Relaxed surfaces of ZrMn2Fe6 (I41/amd)

Miller indices refer to the conventional cell with roughly a = 4.9 Å, c = 20.6 Å. A slab's termination, or an adsorbate's site, needn't be the most stable one. Unless it was free, the lattice is the bulk crystal's, which may come from another functional.

A (101) slab (36 Fe, 12 Mn and 6 Zr atoms, net moment 129.3 μB), relaxed in r2SCAN with the first 21 atoms held:
54
Lattice="4.8732 0 0 -2.4366 10.5721 0 0 0 29.0424" pbc="T T F"
Mn 1.218 8.113 12.058
Fe 1.218 3.601 12.242
Mn -1.218 9.662 12.425
Fe -0.02 1.676 13.038
Fe 2.457 1.676 13.038
Fe -1.218 6.967 13.018
Mn 3.655 4.095 13.611
Fe 1.218 10.256 13.797
Zr 1.218 5.823 14.02
Fe 1.218 3.04 14.613
Fe 0 8.326 14.613
Fe 2.437 8.326 14.613
Zr 1.218 0.256 15.206
Fe -1.218 6.396 15.429
Mn 3.655 1.984 15.615
Fe -0.02 4.403 16.188
Fe 2.457 4.403 16.188
Fe 1.218 9.685 16.208
Mn 1.218 6.99 16.8
Fe 1.218 2.478 16.984
Mn -1.218 8.539 17.167
Fe 1.218 4.831 7.591
Mn 1.218 0.273 7.859
Fe -0.013 2.825 8.288
Fe 2.449 2.825 8.288
Fe -1.218 7.92 8.319
Mn 3.655 5.197 8.982
Fe 3.655 0.882 9.093
Zr 1.218 6.955 9.34
Fe -0.014 9.44 9.848
Fe 2.45 9.44 9.848
Fe 1.218 4.179 9.854
Zr 1.218 1.399 10.473
Fe -1.218 7.504 10.672
Mn 3.655 3.103 10.878
Fe 3.655 0.241 11.448
Fe -0.015 5.532 11.47
Fe 2.452 5.532 11.47
Fe -0.013 0.543 17.767
Fe 2.449 0.543 17.767
Fe -1.218 5.837 17.776
Mn 3.655 2.993 18.345
Fe 1.218 9.141 18.557
Zr 1.218 4.682 18.728
Fe 1.218 1.913 19.35
Fe 0.006 7.213 19.369
Fe 2.43 7.213 19.369
Zr -1.218 9.76 19.912
Mn 3.655 0.885 20.146
Fe 3.655 5.189 20.148
Fe -0.014 3.245 20.905
Fe 2.451 3.245 20.905
Fe 1.218 8.68 20.886
Mn 1.218 5.788 21.326

A (001) slab (12 Fe, 4 Mn and 2 Zr atoms, net moment 43.7 μB), relaxed in r2SCAN with the first 7 atoms held:
18
Lattice="4.8732 0 0 0 4.8732 0 0 0 24.3936" pbc="T T F"
Mn 2.437 3.655 10.158
Fe 0 0 10.954
Fe 0 2.437 10.954
Mn 2.437 1.218 11.75
Fe 1.239 3.655 12.644
Fe 3.635 3.655 12.644
Zr 0 1.218 13.526
Fe 2.437 2.498 7.611
Fe 2.437 4.811 7.611
Zr 0 3.655 8.389
Fe 1.254 1.218 9.273
Fe 3.619 1.218 9.273
Fe 2.437 2.45 14.419
Fe 2.437 4.86 14.419
Mn 0 3.655 15.217
Fe 1.208 1.218 16.119
Fe 3.665 1.218 16.119
Mn 2.437 3.655 16.701

A (116) slab (60 Fe, 20 Mn and 10 Zr atoms, net moment 217.3 μB), relaxed in r2SCAN with the first 36 atoms held:
90
Lattice="6.8917 0 0 0 14.5841 0 0 0 25.9887" pbc="T T F"
Mn 2.584 1.101 11.11
Fe 0.014 2.353 11.126
Mn 4.307 8.393 11.11
Fe 6.877 9.645 11.126
Zr 4.307 3.575 11.153
Fe 0.014 4.798 11.181
Mn 2.584 6.049 11.197
Fe 0 7.221 11.153
Zr 2.584 10.867 11.153
Fe 6.877 12.09 11.181
Mn 4.307 13.341 11.197
Fe 0 14.513 11.153
Fe 5.154 1.111 12.361
Fe 1.709 3.597 12.376
Fe 5.169 6 12.369
Fe 1.737 8.403 12.361
Fe 5.183 10.889 12.376
Fe 1.723 13.292 12.369
Mn 0.861 5.951 13.541
Mn 6.03 13.243 13.541
Zr 0.861 1.133 13.584
Fe 3.46 2.355 13.612
Mn 6.03 3.607 13.627
Fe 3.446 4.779 13.584
Fe 3.431 7.202 13.556
Zr 6.03 8.425 13.584
Fe 3.431 9.647 13.612
Mn 0.861 10.899 13.627
Fe 3.446 12.071 13.584
Fe 3.46 14.494 13.556
Fe 5.154 1.154 14.807
Fe 1.723 3.558 14.799
Fe 5.183 5.961 14.792
Fe 1.737 8.447 14.807
Fe 5.169 10.85 14.799
Fe 1.709 13.253 14.792
Fe 5.366 1.237 7.579
Fe 1.554 3.467 7.563
Fe 5.26 6.038 7.567
Fe 1.525 8.529 7.579
Fe 5.338 10.76 7.563
Fe 1.632 13.33 7.567
Fe 3.452 4.772 8.649
Fe 3.44 12.064 8.649
Fe 3.446 2.351 8.677
Fe 3.445 7.255 8.688
Fe 3.445 9.643 8.677
Fe 3.447 14.547 8.688
Mn 6.024 3.568 8.796
Zr 0.881 6.008 8.752
Mn 0.868 10.86 8.796
Zr 6.011 13.3 8.752
Mn 0.9 1.165 8.852
Mn 5.992 8.457 8.852
Fe 5.173 1.148 9.905
Fe 1.713 3.558 9.893
Fe 5.138 6.033 9.9
Fe 1.719 8.44 9.905
Fe 5.179 10.85 9.893
Fe 1.753 13.325 9.9
Mn 2.615 1.178 16.032
Fe 6.87 2.348 16.029
Mn 4.306 3.512 15.99
Fe 6.861 4.764 15.998
Zr 2.603 5.987 16.001
Fe 6.878 7.204 16.035
Mn 4.277 8.47 16.032
Fe 0.022 9.64 16.029
Mn 2.586 10.804 15.99
Fe 0.03 12.057 15.998
Zr 4.289 13.279 16.001
Fe 0.014 14.496 16.035
Fe 5.134 1.15 17.247
Fe 1.703 3.536 17.24
Fe 1.757 8.442 17.247
Fe 5.189 10.828 17.24
Fe 5.157 5.97 17.26
Fe 1.735 13.262 17.26
Mn 0.917 1.083 18.173
Mn 0.852 6.043 18.24
Mn 5.974 8.375 18.173
Mn 6.04 13.335 18.24
Fe 3.395 2.347 18.392
Zr 6.022 3.545 18.377
Fe 3.412 4.746 18.433
Fe 3.497 9.639 18.392
Zr 0.87 10.837 18.377
Fe 3.479 12.038 18.433
Fe 3.462 7.202 18.466
Fe 3.429 14.494 18.466

A (103) slab (36 Fe, 12 Mn and 6 Zr atoms, net moment 130.2 μB), relaxed in r2SCAN with the first 22 atoms held:
54
Lattice="4.8732 0 0 -2.4366 12.62 0 0 0 26.4586" pbc="T T F"
Mn 1.218 2.092 11.014
Fe 3.655 0.669 11.472
Fe 1.218 4.812 11.477
Fe -1.218 9.051 11.475
Mn 3.655 3.39 11.936
Mn 1.218 7.696 12.007
Zr -1.218 11.853 11.971
Fe 1.218 3.425 13.43
Fe 0.02 9.723 13.447
Fe 2.416 9.723 13.447
Fe 0 1.33 13.461
Fe 2.437 1.33 13.461
Fe 0.02 5.556 13.475
Fe 2.416 5.556 13.475
Fe -1.218 7.64 13.461
Fe 1.218 11.855 13.492
Mn 1.218 7.583 14.915
Zr 3.655 3.426 14.951
Mn -1.218 11.889 14.986
Fe 1.218 1.99 15.45
Fe 3.655 6.228 15.447
Fe 1.218 10.467 15.445
Fe 1.218 7.718 7.543
Fe 3.655 3.464 7.565
Fe -1.218 11.802 7.553
Zr 1.218 2.022 8.038
Mn 3.655 6.243 8.167
Mn 1.218 10.474 8.262
Fe 1.218 6.236 9.415
Fe 3.655 2.052 9.503
Fe -0.004 4.123 9.488
Fe 2.44 4.123 9.488
Fe 0.014 8.36 9.481
Fe 2.423 8.36 9.481
Fe -1.218 10.451 9.496
Fe -0.001 12.555 9.453
Fe 2.437 12.555 9.453
Zr 3.655 6.239 11.018
Mn 1.218 10.39 11
Mn 3.655 0.568 15.912
Zr -1.218 9.041 15.939
Mn 1.218 4.875 15.983
Fe 1.218 0.6 17.406
Fe -0.015 2.694 17.433
Fe 2.452 2.694 17.433
Fe 0.026 6.915 17.404
Fe 2.41 6.915 17.404
Fe 1.218 9.023 17.446
Fe 0.004 11.174 17.42
Fe 2.433 11.174 17.42
Fe 3.655 4.818 17.452
Mn 1.218 4.774 18.662
Mn -1.218 9.062 18.734
Zr 3.655 0.616 18.765

A (100) slab (60 Fe, 20 Mn and 10 Zr atoms, net moment 217.2 μB), relaxed in r2SCAN with the first 36 atoms held:
90
Lattice="4.8732 0 0 0 20.575 0 0 0 25.985" pbc="T T F"
Mn 1.218 0.796 11.175
Fe 2.457 3.454 11.175
Fe 4.853 3.454 11.175
Mn 3.655 5.94 11.175
Zr 1.218 7.716 11.175
Fe 0 10.288 11.175
Fe 2.437 10.288 11.175
Zr 3.655 12.859 11.175
Mn 1.218 14.635 11.175
Fe 0.02 17.121 11.175
Fe 2.416 17.121 11.175
Mn 3.655 19.779 11.175
Fe 3.655 1.69 12.373
Fe 1.218 5.144 12.394
Fe 3.655 8.598 12.414
Fe 1.218 11.977 12.414
Fe 3.655 15.431 12.394
Fe 1.218 18.885 12.373
Fe 0 0 13.612
Fe 2.437 0 13.612
Zr 1.218 2.572 13.612
Mn 3.655 4.348 13.612
Fe 2.457 6.834 13.612
Fe 4.853 6.834 13.612
Mn 1.218 9.491 13.612
Mn 3.655 11.084 13.612
Fe 0.02 13.741 13.612
Fe 2.416 13.741 13.612
Mn 1.218 16.227 13.612
Zr 3.655 18.003 13.612
Fe 1.218 5.144 14.83
Fe 3.655 8.598 14.81
Fe 1.218 11.977 14.81
Fe 3.655 15.431 14.83
Fe 3.655 1.69 14.85
Fe 1.218 18.885 14.85
Fe 3.655 1.856 7.577
Fe 1.218 5.066 7.563
Fe 3.655 8.782 7.598
Fe 1.218 11.793 7.598
Fe 3.655 15.509 7.563
Fe 1.218 18.719 7.577
Fe 0 0 8.713
Fe 2.437 0 8.713
Fe 2.447 6.872 8.686
Fe 4.863 6.872 8.686
Fe 0.01 13.703 8.686
Fe 2.426 13.703 8.686
Zr 1.218 2.56 8.795
Mn 3.655 4.359 8.829
Mn 1.218 9.437 8.816
Mn 3.655 11.138 8.816
Mn 1.218 16.216 8.829
Zr 3.655 18.015 8.795
Fe 3.655 1.689 9.946
Fe 1.218 5.158 9.913
Fe 3.655 8.594 9.902
Fe 1.218 11.981 9.902
Fe 3.655 15.417 9.913
Fe 1.218 18.886 9.946
Fe 2.447 3.433 16.047
Fe 4.863 3.433 16.047
Mn 3.655 5.98 16.014
Zr 1.218 7.695 16.034
Zr 3.655 12.88 16.034
Mn 1.218 14.595 16.014
Fe 0.01 17.142 16.047
Fe 2.426 17.142 16.047
Mn 1.218 0.806 16.072
Fe 0 10.288 16.072
Fe 2.437 10.288 16.072
Mn 3.655 19.769 16.072
Fe 3.655 1.703 17.262
Fe 1.218 5.136 17.277
Fe 3.655 8.552 17.302
Fe 1.218 12.023 17.302
Fe 3.655 15.439 17.277
Fe 1.218 18.872 17.262
Mn 3.655 4.366 18.202
Mn 1.218 16.209 18.202
Mn 1.218 9.433 18.303
Mn 3.655 11.142 18.303
Fe 0 0 18.429
Fe 2.437 0 18.429
Zr 1.218 2.608 18.403
Zr 3.655 17.967 18.403
Fe 2.459 6.8 18.476
Fe 4.851 6.8 18.476
Fe 0.022 13.775 18.476
Fe 2.414 13.775 18.476

A (105) slab (48 Fe, 16 Mn and 8 Zr atoms, net moment 174.2 μB), relaxed in r2SCAN with the first 29 atoms held:
72
Lattice="4.8732 0 0 -2.4366 15.9454 0 0 0 27.3983" pbc="T T F"
Mn 1.218 9.847 11.608
Fe -0.02 0.367 11.711
Fe 2.457 0.367 11.711
Fe -1.218 8.355 11.698
Zr 1.218 6.84 11.823
Fe 1.218 2.388 12.216
Zr -1.218 13.881 12.609
Fe -0.02 4.409 12.721
Fe 2.457 4.409 12.721
Fe 1.218 12.366 12.734
Mn -1.218 10.874 12.824
Fe 3.655 6.462 13.296
Mn 3.655 1.971 13.61
Fe 1.218 0.526 13.788
Fe 0 8.499 13.788
Fe 2.437 8.499 13.788
Mn 1.218 15.027 13.966
Fe 1.218 10.536 14.28
Fe 3.655 4.632 14.842
Mn 1.218 6.124 14.752
Fe 0.02 12.589 14.855
Fe 2.416 12.589 14.855
Zr 1.218 3.116 14.967
Fe -1.218 14.61 15.36
Zr -1.218 10.158 15.753
Fe -0.02 0.686 15.865
Fe 2.457 0.686 15.865
Fe 1.218 8.643 15.878
Mn 3.655 7.151 15.968
Fe 1.218 7.836 7.538
Fe 0.024 15.654 7.624
Fe 2.413 15.654 7.624
Mn 3.655 6.474 7.903
Fe 3.655 1.926 7.951
Fe -1.218 12.317 8.522
Fe -0.055 4.052 8.572
Fe 2.491 4.052 8.572
Zr 1.218 10.552 8.709
Mn 1.218 13.552 8.698
Fe 1.218 6.075 9.095
Zr 1.218 1.615 9.419
Fe 3.655 0.123 9.606
Fe -0.002 8.139 9.568
Fe 2.439 8.139 9.568
Mn -1.218 14.632 9.796
Fe -1.218 10.204 10.103
Mn 3.655 5.645 10.505
Fe 1.218 4.203 10.616
Fe 0.002 12.209 10.618
Fe 2.435 12.209 10.618
Mn 3.655 2.775 10.793
Fe 1.218 14.268 11.221
Fe 3.655 2.728 16.452
Mn 1.218 14.214 16.757
Fe -0.002 4.814 16.962
Fe 2.439 4.814 16.962
Fe -1.218 12.765 16.95
Mn 1.218 11.307 17.084
Fe 1.218 6.821 17.441
Mn 1.218 2.419 17.748
Fe 3.655 0.856 17.966
Fe -0.002 8.849 17.96
Fe 2.439 8.849 17.96
Zr -1.218 15.355 18.114
Fe -1.218 10.886 18.51
Mn 3.655 3.514 18.909
Zr 3.655 6.544 18.874
Fe 1.218 4.88 19.011
Fe 0.046 12.929 18.982
Fe 2.391 12.929 18.982
Fe 1.218 14.991 19.506
Mn 1.218 10.524 19.671

A (213) slab (60 Fe, 20 Mn and 10 Zr atoms, net moment 220.8 μB), relaxed in r2SCAN with the first 27 atoms held:
90
Lattice="10.8493 0 0 1.0944 10.8416 0 0 0 25.3689" pbc="T T F"
Mn 4.264 3.95 10.84
Mn 7.632 0.325 10.878
Zr 1.071 7.558 10.859
Fe 8.66 4.602 11.638
Fe 5.39 8.236 11.622
Fe 1.082 0.968 11.654
Zr 5.401 1.645 12.417
Mn 2.207 5.253 12.435
Mn 9.689 8.879 12.398
Fe 9.72 0.652 12.652
Fe 2.689 2.467 12.676
Fe 8.113 2.467 12.676
Fe 6.506 4.281 12.701
Fe 4.834 6.065 12.678
Fe 10.258 6.092 12.686
Fe 3.236 7.887 12.676
Fe 1.638 9.71 12.675
Fe 7.063 9.682 12.666
Zr 10.825 3.288 12.936
Mn 4.264 10.522 12.917
Mn 7.632 6.896 12.955
Fe 7.566 0.331 13.715
Fe 4.296 3.966 13.699
Fe 1.082 7.539 13.731
Mn 1.113 0.983 14.512
Mn 8.594 4.608 14.475
Zr 5.401 8.216 14.494
Fe 3.319 9.509 7.576
Zr 7.588 10.239 8.313
Mn 10.811 6.555 8.428
Mn 3.289 3.003 8.468
Fe 0.494 3.751 8.522
Fe 5.948 3.795 8.544
Fe 4.333 5.575 8.539
Fe 8.035 7.321 8.527
Fe 2.709 7.437 8.538
Fe 1.102 9.184 8.508
Fe 3.745 0.14 8.556
Fe 9.169 0.174 8.559
Fe 7.682 1.964 8.556
Zr 1.056 0.93 8.825
Mn 5.307 8.283 8.938
Mn 8.7 4.557 9.004
Fe 5.432 1.659 9.527
Fe 2.163 5.224 9.516
Fe 9.719 8.866 9.514
Mn 9.713 2.265 10.382
Zr 6.469 5.909 10.366
Mn 3.276 9.54 10.375
Fe 10.807 4.902 10.55
Fe 3.236 1.322 10.58
Fe 1.615 3.126 10.568
Fe 7.074 3.096 10.562
Fe 3.777 6.739 10.573
Fe 9.193 6.73 10.563
Fe 7.579 8.566 10.569
Fe 5.952 10.352 10.59
Fe 11.36 10.363 10.582
Fe 5.406 0.023 14.789
Fe 3.748 1.803 14.778
Fe 9.179 1.827 14.763
Fe 2.142 3.616 14.773
Fe 5.965 5.423 14.773
Fe 11.37 5.432 14.762
Fe 9.739 7.211 14.778
Fe 2.689 9.035 14.775
Fe 8.128 9.056 14.797
Mn 6.503 2.652 15.007
Mn 3.198 6.236 14.986
Zr 10.842 9.868 14.989
Fe 10.816 3.274 15.798
Fe 7.604 6.911 15.832
Fe 4.284 10.538 15.791
Mn 7.503 0.449 16.414
Mn 1.151 7.499 16.415
Zr 4.326 3.974 16.565
Fe 8.581 2.973 16.734
Fe 10.262 1.141 16.81
Fe 4.883 1.164 16.819
Fe 7.038 4.724 16.794
Fe 1.613 4.811 16.8
Fe 3.76 8.343 16.807
Fe 9.292 8.449 16.831
Fe 2.125 10.203 16.82
Mn 2.073 1.932 16.885
Fe 5.383 6.603 16.86
Mn 6.519 9.24 16.942
Zr 9.74 5.563 17.046
Fe 6.507 2.576 17.784
Fe 3.146 6.275 17.773

A (112) slab (48 Fe, 16 Mn and 8 Zr atoms, net moment 172.9 μB), relaxed in r2SCAN:
72
Lattice="6.8917 0 0 0 10.8493 0 0 0 28.0697" pbc="T T F"
Fe 0.06 4.267 7.6
Fe 1.693 5.891 8.075
Fe 1.799 0.504 8.154
Mn 2.475 3.258 8.261
Mn 0.867 8.695 8.315
Fe 3.419 7.669 8.61
Fe 0.063 2.176 8.668
Zr 4.345 1.041 9.149
Fe 5.193 3.738 9.148
Zr 5.991 6.463 9.126
Fe 5.145 9.171 9.18
Fe 3.426 5.41 9.646
Fe 0.034 10.795 9.689
Fe 1.731 1.593 10.237
Mn 0.833 4.287 10.247
Fe 1.731 7.051 10.19
Mn 2.604 9.701 10.286
Fe 3.461 3.226 10.755
Fe 6.862 8.64 10.785
Mn 6.026 2.184 11.317
Fe 5.189 4.838 11.307
Mn 4.295 7.618 11.312
Fe 5.134 10.272 11.312
Fe 3.468 1.078 11.888
Fe 6.87 6.493 11.876
Fe 1.733 2.687 12.41
Zr 2.586 5.394 12.404
Fe 1.713 8.103 12.408
Zr 0.854 10.821 12.425
Fe 6.878 4.3 12.93
Fe 3.454 9.721 12.934
Fe 5.152 0.547 13.489
Mn 4.31 3.173 13.473
Fe 5.183 5.969 13.484
Mn 6.025 8.589 13.472
Fe 6.891 2.145 14.038
Fe 3.445 7.563 14.031
Mn 2.579 1.119 14.598
Fe 1.737 3.738 14.586
Mn 0.864 6.534 14.597
Fe 1.706 9.16 14.58
Fe 3.432 5.408 15.139
Fe 0.009 10.835 15.136
Zr 4.3 9.736 15.645
Fe 5.158 1.605 15.661
Zr 6.031 4.313 15.666
Fe 5.179 7.02 15.66
Fe 3.425 3.215 16.194
Fe 0.022 8.629 16.181
Mn 0.849 2.089 16.758
Fe 1.743 4.869 16.762
Mn 2.58 7.524 16.753
Fe 1.688 10.285 16.758
Fe 3.417 1.067 17.285
Fe 0.015 6.482 17.314
Mn 6.05 0.007 17.784
Mn 4.279 5.42 17.822
Fe 5.177 8.114 17.833
Fe 5.177 2.657 17.88
Fe 6.872 4.297 18.424
Fe 3.48 9.762 18.381
Fe 1.7 0.536 18.89
Zr 2.545 3.244 18.944
Fe 1.747 5.969 18.921
Zr 0.899 8.666 18.921
Fe 3.509 7.532 19.401
Fe 6.864 2.038 19.46
Mn 4.313 1.013 19.755
Mn 5.921 6.449 19.808
Fe 5.245 9.203 19.915
Fe 5.139 3.817 19.995
Fe 3.506 5.441 20.469

A (107) slab (60 Fe, 20 Mn and 10 Zr atoms, net moment 218.4 μB), relaxed in r2SCAN with the first 34 atoms held:
90
Lattice="4.8732 0 0 -2.4366 19.9184 0 0 0 27.2699" pbc="T T F"
Mn 3.655 5.154 11.328
Fe 3.655 9.639 11.726
Fe 0.02 19.616 11.716
Fe 2.416 19.616 11.716
Mn -1.218 14.07 11.957
Fe 1.218 15.558 12.104
Zr -1.218 17.074 12.219
Fe 1.218 1.613 12.534
Fe 0 11.573 12.534
Fe 2.437 11.573 12.534
Zr 1.218 6.071 12.848
Fe 3.655 7.588 12.964
Mn 1.218 9.075 13.111
Fe 1.218 13.506 13.341
Fe -0.02 3.529 13.352
Fe 2.457 3.529 13.352
Mn 1.218 17.991 13.74
Mn 3.655 0.981 13.845
Fe -1.218 19.445 13.792
Fe 3.655 5.466 14.243
Fe 0.02 15.443 14.233
Fe 2.416 15.443 14.233
Mn 3.655 9.897 14.474
Fe 1.218 11.385 14.621
Zr -1.218 12.901 14.736
Fe 0 7.4 15.051
Fe 2.437 7.4 15.051
Fe -1.218 17.359 15.051
Zr 1.218 1.899 15.365
Fe 3.655 3.415 15.481
Mn 1.218 4.902 15.627
Fe 1.218 9.333 15.858
Fe 0.02 19.275 15.869
Fe 2.416 19.275 15.869
Fe 1.218 9.944 7.599
Fe 0.025 19.616 7.572
Fe 2.412 19.616 7.572
Zr 1.218 14.406 7.84
Fe -1.218 16.148 7.923
Fe 3.655 1.836 8.257
Mn 1.218 17.354 8.294
Fe 0.026 11.883 8.355
Fe 2.411 11.883 8.355
Fe 1.218 7.858 8.735
Mn 3.655 6.375 8.877
Mn 3.655 9.379 8.9
Fe -0.056 3.854 9.182
Fe 2.492 3.854 9.182
Fe -1.218 13.84 9.169
Zr 1.218 1.3 9.648
Mn -1.218 18.254 9.555
Fe 1.218 19.705 9.596
Fe 1.218 5.762 10.031
Fe 0.004 15.734 9.986
Fe 2.433 15.734 9.986
Zr 1.218 10.259 10.341
Fe -1.218 11.794 10.43
Mn 1.218 13.272 10.557
Fe -0.014 7.708 10.812
Fe 2.451 7.708 10.812
Fe 1.218 17.674 10.904
Mn 3.655 2.235 11.185
Fe 1.218 3.672 11.232
Mn 1.218 13.861 16.23
Fe -1.218 15.299 16.343
Mn 1.218 16.748 16.375
Fe 3.655 1.286 16.76
Fe 0.016 11.268 16.769
Fe 2.42 11.268 16.769
Mn 3.655 5.724 16.998
Fe 1.218 7.221 17.165
Zr 3.655 8.721 17.219
Fe 0.001 3.264 17.596
Fe 2.435 3.264 17.596
Fe -1.218 13.207 17.591
Zr -1.218 17.67 17.892
Mn 1.218 0.767 17.994
Fe 1.218 19.12 17.97
Fe 1.218 5.19 18.425
Fe 0.046 15.138 18.385
Fe 2.39 15.138 18.385
Mn 1.218 9.644 18.541
Mn 1.218 12.617 18.68
Fe -1.218 11.106 18.834
Fe -0.032 7.124 19.223
Fe 2.468 7.124 19.223
Fe 1.218 17.097 19.207
Mn 3.655 1.646 19.315
Fe 1.218 2.987 19.633
Zr 3.655 4.629 19.714

A (102) slab (60 Fe, 20 Mn and 10 Zr atoms, net moment 219.2 μB), relaxed in r2SCAN with the first 34 atoms held:
90
Lattice="4.8732 0 0 0 22.7667 0 0 0 26.0101" pbc="T T F"
Mn 1.218 12.579 11.144
Mn 1.218 18.271 11.144
Fe 3.655 4.11 11.199
Fe 1.218 15.511 11.162
Fe 2.457 2.003 11.526
Fe 4.853 2.003 11.526
Zr 3.655 8.492 11.904
Fe 3.655 11.338 11.904
Zr 3.655 14.184 11.904
Fe 1.218 22.721 11.904
Fe 2.457 20.673 12.282
Fe 4.853 20.673 12.282
Fe 1.218 7.165 12.646
Fe 3.655 18.566 12.609
Mn 1.218 4.405 12.664
Mn 1.218 10.097 12.664
Fe 0 16.508 13.005
Fe 2.437 16.508 13.005
Mn 3.655 0.153 13.346
Mn 3.655 5.844 13.346
Fe 3.655 3.085 13.364
Fe 1.218 14.451 13.401
Fe 0.02 12.344 13.729
Fe 2.416 12.344 13.729
Zr 1.218 1.757 14.106
Fe 3.655 10.295 14.106
Zr 1.218 18.832 14.106
Fe 1.218 21.678 14.106
Fe 0.02 8.246 14.484
Fe 2.416 8.246 14.484
Fe 1.218 6.139 14.811
Fe 3.655 17.505 14.848
Mn 3.655 14.746 14.866
Mn 3.655 20.437 14.866
Fe 1.218 2.161 7.635
Zr 3.655 16.231 7.67
Fe 2.478 0.047 7.898
Fe 4.832 0.047 7.898
Fe 1.218 9.307 8.246
Fe 3.655 20.684 8.202
Mn 1.218 6.475 8.477
Mn 1.218 12.177 8.468
Fe 2.459 18.517 8.645
Fe 4.851 18.517 8.645
Fe 3.655 5.091 8.898
Fe 1.218 16.541 9.012
Mn 3.655 2.208 9.066
Mn 3.655 7.952 9.079
Fe 2.449 14.461 9.345
Fe 4.861 14.461 9.345
Fe 1.218 1.002 9.678
Fe 3.655 12.38 9.666
Zr 1.218 20.906 9.679
Zr 1.218 3.836 9.768
Fe 0.011 10.335 10.036
Fe 2.426 10.335 10.036
Fe 1.218 8.239 10.365
Fe 3.655 19.596 10.426
Mn 3.655 16.813 10.475
Mn 3.655 22.505 10.468
Fe 2.445 6.157 10.777
Fe 4.864 6.157 10.777
Fe 0.001 4.109 15.225
Fe 2.435 4.109 15.225
Mn 1.218 10.525 15.531
Mn 1.218 16.204 15.545
Fe 3.655 2.01 15.637
Fe 1.218 13.41 15.579
Fe 2.445 22.686 15.976
Fe 4.865 22.686 15.976
Zr 3.655 6.468 16.296
Fe 3.655 9.268 16.31
Zr 3.655 12.096 16.333
Fe 1.218 20.623 16.322
Fe 0.001 18.557 16.721
Fe 2.436 18.557 16.721
Mn 1.218 8.079 16.847
Mn 1.218 2.285 16.918
Fe 3.655 16.464 17.003
Fe 1.218 5.115 17.091
Fe 0.021 14.475 17.352
Fe 2.416 14.475 17.352
Mn 3.655 3.757 17.523
Mn 3.655 20.824 17.556
Fe 3.655 0.979 17.762
Fe 1.218 12.336 17.832
Fe 0.063 10.186 18.032
Fe 2.373 10.186 18.032
Zr 1.218 16.697 18.397
Fe 1.218 19.569 18.469

A (114) slab (48 Fe, 16 Mn and 8 Zr atoms, net moment 175.2 μB), relaxed in r2SCAN with the first 26 atoms held:
72
Lattice="6.8917 0 0 3.4458 12.3826 0 0 0 26.4513" pbc="T T F"
Fe 6.877 5.685 11.291
Fe 5.154 11.861 11.315
Mn 4.307 4.455 11.522
Fe 6.892 3.315 11.794
Fe 8.615 9.506 11.794
Mn 2.584 2.174 12.067
Fe 6.906 0.944 12.297
Fe 5.183 7.151 12.273
Zr 7.753 12.122 12.51
Fe 1.737 4.711 12.747
Fe 3.46 10.918 12.723
Mn 6.03 9.688 12.953
Fe 5.169 2.356 13.226
Fe 3.446 8.547 13.226
Mn 7.753 7.406 13.498
Fe 1.709 0.001 13.705
Fe 3.431 6.176 13.728
Zr 6.03 4.972 13.941
Fe 3.431 3.768 14.154
Fe 8.6 9.943 14.178
Mn 0.861 2.538 14.384
Fe 3.446 1.397 14.657
Fe 5.169 7.588 14.657
Mn 6.03 0.256 14.93
Fe 1.737 5.233 15.136
Fe 6.906 11.408 15.16
Fe 5.295 6.066 7.591
Fe 1.53 3.865 8.031
Fe 3.445 10.024 8.033
Mn 7.801 11.213 8.029
Zr 6.039 8.785 8.265
Fe 3.451 7.614 8.378
Fe 5.279 1.441 8.5
Mn 7.709 6.325 8.819
Fe 3.419 5.219 8.901
Fe 5.155 11.375 8.933
Mn 5.989 4.061 9.294
Fe 3.466 2.869 9.363
Fe 8.657 9.06 9.398
Zr 0.89 1.644 9.682
Fe 5.171 6.628 9.846
Fe 3.494 0.448 9.852
Mn 9.512 11.591 10.155
Fe 1.721 4.249 10.336
Fe 6.879 10.445 10.357
Mn 4.319 9.308 10.608
Fe 5.161 1.916 10.81
Fe 6.876 8.081 10.848
Zr 2.592 6.891 11.074
Zr 4.283 10.204 15.366
Fe 5.173 2.799 15.628
Fe 6.917 9.012 15.595
Mn 2.578 7.781 15.837
Fe 1.727 0.444 16.116
Fe 6.9 6.635 16.108
Mn 4.279 5.494 16.316
Fe 6.861 4.247 16.574
Fe 8.619 10.437 16.593
Zr 2.565 3.092 16.797
Fe 6.88 1.815 17.006
Fe 5.187 8.061 17.044
Mn 4.344 0.661 17.12
Fe 1.742 5.737 17.521
Mn 6.017 10.736 17.588
Fe 3.427 11.875 17.593
Fe 5.137 3.303 17.983
Fe 3.484 9.478 18.008
Zr 7.75 8.313 18.171
Fe 1.842 0.897 18.39
Fe 3.513 7.091 18.403
Mn 5.944 5.835 18.466
Fe 3.484 4.767 18.86
